Relaxed crystal structures

Fe2OF4 (I-42m), relaxed in r2SCAN+U:
{"group": "I-42m", "cell": {"a": 5.159, "c": 9.38}, "sites": [["Fe", "4e", 0, 0, 0.1883], ["O", "2a", 0, 0, 0], ["F", "8i", 0.266, 0.266, 0.2204]]}

FeF3 (P6322), relaxed in HSE06:
{"group": "P6_322", "cell": {"a": 4.909, "c": 4.607}, "sites": [["Fe", "2c", "1/3", "2/3", 0.25], ["F", "6g", 0.3672, 0, 0]]}

Fe2ClF5 (C2), relaxed in r2SCAN+U:
{"group": "C2", "cell": {"a": 9.273, "b": 4.932, "c": 4.73, "beta": 94.49}, "sites": [["Fe", "4c", 0.3293, 0, 0.2599], ["Cl", "2a", 0, 0.2773, 0], ["F", "2b", 0, 0.6246, 0.5], ["F", "4c", 0.1873, 0.805, -0.0061], ["F", "4c", 0.2014, 0.1869, 0.5028]]}

Fe2OF4 (I222), relaxed in r2SCAN+U:
{"group": "I222", "cell": {"a": 5.11, "b": 5.165, "c": 9.345}, "sites": [["Fe", "4i", 0, 0, 0.189], ["O", "2a", 0, 0, 0], ["F", "8k", 0.2207, 0.301, 0.7708]]}
